Relaxed structures: Fm-3m Ag(110) on Pnma SrY2O4(001)

6 cells of Ag(110) on 2 of SrY2O4(001), with [1-1-1] along [010]; the film is strained by +0.3% and −3.7% in the plane and +1.9% along its normal. The learned potential PET-MAD placed the film on the substrate, for up to three pairs of terminations. DFT then relaxed up to 6 Å on each side of the interface, with the rest of the substrate held and the rest of the film rigid, and the same atoms of each slab alone.

The interface (Ag48O64Sr16Y32), relaxed in r2SCAN+rVV10:
160
Lattice="6.8076 0 0 0 10.0304 0 0 0 48" pbc="T T F"
O 0.852 9.714 6.658
O 4.256 9.714 6.658
O 2.553 2.806 7.244
O 5.957 2.806 7.244
Sr 0.849 7.52 7.412
Sr 4.253 7.52 7.412
Y 2.554 0.623 7.586
Y 5.958 0.623 7.586
Y 0.851 3.994 7.796
Y 4.255 3.994 7.796
O 2.548 5.667 7.892
O 5.952 5.667 7.892
O 2.552 8.536 8.915
O 5.956 8.536 8.915
O 0.85 1.187 9.279
O 4.254 1.187 9.279
O 0.85 4.256 9.942
O 4.254 4.256 9.942
Y 2.552 5.8 10.339
Y 5.956 5.8 10.339
Y 0.851 9.237 10.35
Y 4.255 9.237 10.35
Sr 2.552 2.4 10.732
Sr 5.956 2.4 10.732
O 0.849 7.079 11.142
O 4.253 7.079 11.142
O 2.553 9.882 11.584
O 5.957 9.882 11.584
O 2.553 4.866 12.382
O 5.957 4.866 12.382
O 0.851 2.122 12.867
O 4.255 2.122 12.867
Sr 2.553 7.5 13.172
Sr 5.957 7.5 13.172
Y 2.553 0.778 13.626
Y 5.957 0.778 13.626
Y 0.851 4.243 13.64
Y 4.255 4.243 13.64
O 0.851 9.28 14.032
O 4.255 9.28 14.032
O 0.851 6.284 14.722
O 4.255 6.284 14.722
O 2.553 3.746 15.187
O 5.957 3.746 15.187
O 2.553 0.751 15.877
O 5.957 0.751 15.877
Y 2.553 5.788 16.27
Y 5.957 5.788 16.27
Y 0.851 9.252 16.284
Y 4.255 9.252 16.284
Sr 0.851 2.53 16.738
Sr 4.255 2.53 16.738
O 2.553 7.908 17.043
O 5.957 7.908 17.043
O 0.851 5.164 17.528
O 4.255 5.164 17.528
O 0.851 0.149 18.326
O 4.255 0.149 18.326
O 2.553 2.893 18.811
O 5.957 2.893 18.811
Sr 0.851 7.545 19.116
Sr 4.255 7.545 19.116
Y 2.553 0.772 19.584
Y 5.957 0.772 19.584
Y 0.851 4.237 19.57
Y 4.255 4.237 19.57
O 2.553 5.766 19.977
O 5.957 5.766 19.977
O 2.553 8.762 20.667
O 5.957 8.762 20.667
O 0.851 1.269 21.131
O 4.255 1.269 21.131
O 0.851 4.264 21.821
O 4.255 4.264 21.821
Y 2.553 5.794 22.228
Y 5.957 5.794 22.228
Y 0.851 9.258 22.214
Y 4.255 9.258 22.214
Sr 2.553 2.485 22.682
Sr 5.957 2.485 22.682
O 0.851 7.137 22.987
O 4.255 7.137 22.987
O 2.553 9.882 23.472
O 5.957 9.882 23.472
O 2.55 4.837 24.229
O 5.96 4.824 24.22
O 4.253 2.08 24.735
O 0.851 2.085 24.751
Sr 2.559 7.487 25.095
Sr 5.949 7.475 25.07
Y 2.557 0.782 25.517
Y 5.95 0.778 25.519
Y 0.85 4.232 25.472
Y 4.256 4.231 25.465
O 0.844 9.271 25.918
O 4.258 9.283 25.977
O 0.829 6.231 26.544
O 4.275 6.21 26.537
O 2.56 3.672 26.973
O 5.951 3.669 26.992
O 5.969 0.74 27.836
O 2.537 0.75 27.835
Y 2.549 5.761 28.11
Y 0.843 9.15 28.089
Y 5.965 5.732 28.151
Y 4.242 9.205 28.189
Sr 0.858 2.538 28.465
Sr 4.25 2.62 28.501
O 2.553 7.91 28.491
O 5.952 7.892 28.686
O 0.873 4.848 29.198
O 4.24 4.928 29.235
Ag 6.257 7.708 31.06
Ag 4.005 0.909 31.238
Ag 1.626 4.32 31.224
Ag 3.985 5.948 31.194
Ag 1.773 9.339 31.179
Ag 6.18 2.601 31.344
Ag 1.712 1.794 32.549
Ag 6.285 0.08 32.559
Ag 3.921 3.467 32.618
Ag 6.211 5.177 32.641
Ag 1.687 6.841 32.563
Ag 4.001 8.438 32.564
Ag 6.251 7.652 34.042
Ag 3.993 0.94 34.104
Ag 6.234 2.634 34.134
Ag 1.68 4.313 34.069
Ag 3.942 5.988 34.06
Ag 1.73 9.324 34.086
Ag 6.254 0.115 35.528
Ag 1.71 1.794 35.529
Ag 3.96 3.479 35.547
Ag 1.696 6.818 35.547
Ag 3.983 8.475 35.544
Ag 6.23 5.152 35.552
Ag 3.972 0.962 36.994
Ag 6.241 2.634 36.994
Ag 1.703 4.305 36.994
Ag 3.972 5.977 36.994
Ag 6.241 7.649 36.994
Ag 1.703 9.321 36.994
Ag 6.245 0.132 38.451
Ag 1.707 1.804 38.451
Ag 3.976 3.475 38.451
Ag 6.245 5.147 38.451
Ag 1.707 6.819 38.451
Ag 3.976 8.491 38.451
Ag 3.973 0.965 39.963
Ag 6.242 2.637 39.963
Ag 1.703 4.309 39.963
Ag 3.973 5.98 39.963
Ag 6.242 7.652 39.963
Ag 1.703 9.324 39.963
Ag 6.241 0.13 41.332
Ag 1.702 1.802 41.332
Ag 3.971 3.473 41.332
Ag 6.241 5.145 41.332
Ag 1.702 6.817 41.332
Ag 3.971 8.488 41.332

The strained slab of Fm-3m Ag(110) alone (Ag48), relaxed in r2SCAN+rVV10:
48
Lattice="6.8076 0 0 0 10.0304 0 0 0 24" pbc="T T F"
Ag 3.974 0.963 6.925
Ag 6.24 2.64 6.923
Ag 1.7 4.31 6.923
Ag 3.97 5.979 6.921
Ag 6.238 7.651 6.922
Ag 1.701 9.322 6.922
Ag 6.243 0.127 8.298
Ag 1.704 1.798 8.294
Ag 3.971 3.472 8.296
Ag 6.24 5.145 8.297
Ag 1.703 6.816 8.293
Ag 3.972 8.487 8.296
Ag 3.974 0.965 9.81
Ag 6.244 2.634 9.809
Ag 1.703 4.307 9.812
Ag 3.972 5.981 9.813
Ag 6.243 7.651 9.812
Ag 1.706 9.322 9.811
Ag 6.242 0.127 11.266
Ag 1.704 1.797 11.264
Ag 3.973 3.469 11.264
Ag 6.24 5.142 11.265
Ag 1.702 6.813 11.266
Ag 3.973 8.486 11.266
Ag 3.971 0.961 12.741
Ag 6.24 2.632 12.741
Ag 1.702 4.304 12.741
Ag 3.971 5.976 12.741
Ag 6.24 7.648 12.741
Ag 1.702 9.319 12.741
Ag 6.244 0.131 14.198
Ag 1.706 1.802 14.198
Ag 3.975 3.474 14.198
Ag 6.244 5.146 14.198
Ag 1.706 6.818 14.198
Ag 3.975 8.489 14.198
Ag 3.972 0.964 15.709
Ag 6.241 2.636 15.709
Ag 1.703 4.307 15.709
Ag 3.972 5.979 15.709
Ag 6.241 7.651 15.709
Ag 1.703 9.323 15.709
Ag 6.24 0.129 17.079
Ag 1.701 1.8 17.079
Ag 3.971 3.472 17.079
Ag 6.24 5.144 17.079
Ag 1.701 6.816 17.079
Ag 3.971 8.487 17.079
